Computed properties of Fe6Si (R-3m)

The starting structure is a guess, made by putting other elements into another crystal's structure, and relaxing or resizing it with learned potentials.

We optimised the atoms and lattice with plane-wave PBEsol in VASP, keeping the symmetry. We then ran OFR2 (VASP) on the result. For comparison we relaxed it with the machine-learned potential MACE-MPA-0.

Computing times, on virtual CPUs of a shared Intel Xeon server
Method | k-points | One run
PBEsol (VASP) | 11×11×11 | not given
OFR2 (VASP) | 11×11×11 | not given
r2SCAN (GPAW) | 11×11×11 | 15 min on 8 CPUs
MACE-MPA-0 | n/a | under 1 s on 1 CPU
PBEsol+DMFT (w2dynamics) | 12×12×12 | not given
One run is the wall time to compute the 7-atom cell from scratch, at fixed geometry with those k-points, plus any analysis of its bands, orbitals and charges, which differs between methods. DMFT's k-points and times are for primitive cells, which can have fewer atoms, and one run covers its bands and all the iterations of its loop.

The anisotropy is the energy with the spins across an axis, as a mean over such directions, less that with them along it. Here that axis is the crystal's main axis of symmetry. It is the spin-orbit part alone, with no dipolar or shape energy, for a perfectly ordered crystal at 0 K, from the magnetic force theorem on a finer k-mesh than the one listed (in the first method, 20×20×20). In tests on 17 metals, PBEsol gave the measured sign for 16, but came within a factor of two for only 10. OFR2 is an orbital-free form of r2SCAN, made for metals, which takes the density's Laplacian in place of the kinetic energy density. The spins were started parallel, and another order may lie lower.

Trigonal, R-3m (No. 166, hexagonal axes), with a = 3.918 Å, c = 16.960 Å
Si 3a (0, 0, 0)
Fe 6c (0, 0, 0.1438), 6c (0, 0, 0.2845), 6c (0, 0, 0.4277)

Property | Method and value
Formation energy (eV/atom) | PBEsol gives −0.216, MACE-MPA-0 gives −0.154
Spin moment per atom (μB) | PBEsol gives 1.67, OFR2 gives 1.78
Volume per atom (Å³) | PBEsol gives 10.74, MACE-MPA-0 gives 11.51
Magnetocrystalline anisotropy (positive for an easy axis), in meV/atom | PBEsol gives 0.038
Magnetocrystalline anisotropy per volume (positive for an easy axis), in MJ/m³ | PBEsol gives 0.56

It has no band gap in PBEsol, and the states at the Fermi level are mainly Fe d. Dynamical mean-field theory (PBEsol+DMFT in w2dynamics; U = 6.6 eV and J = 0.82 eV on Fe d) describes the paramagnet at 600 K. Such results depend on U and J. The paramagnet is a bad metal, in which d electrons of Fe scatter too strongly to form quasiparticles, so it has no mass enhancement. It has unscreened d moments of up to 2.0 μB.

At 0 K, PBEsol finds no imaginary vibration at the zone centre.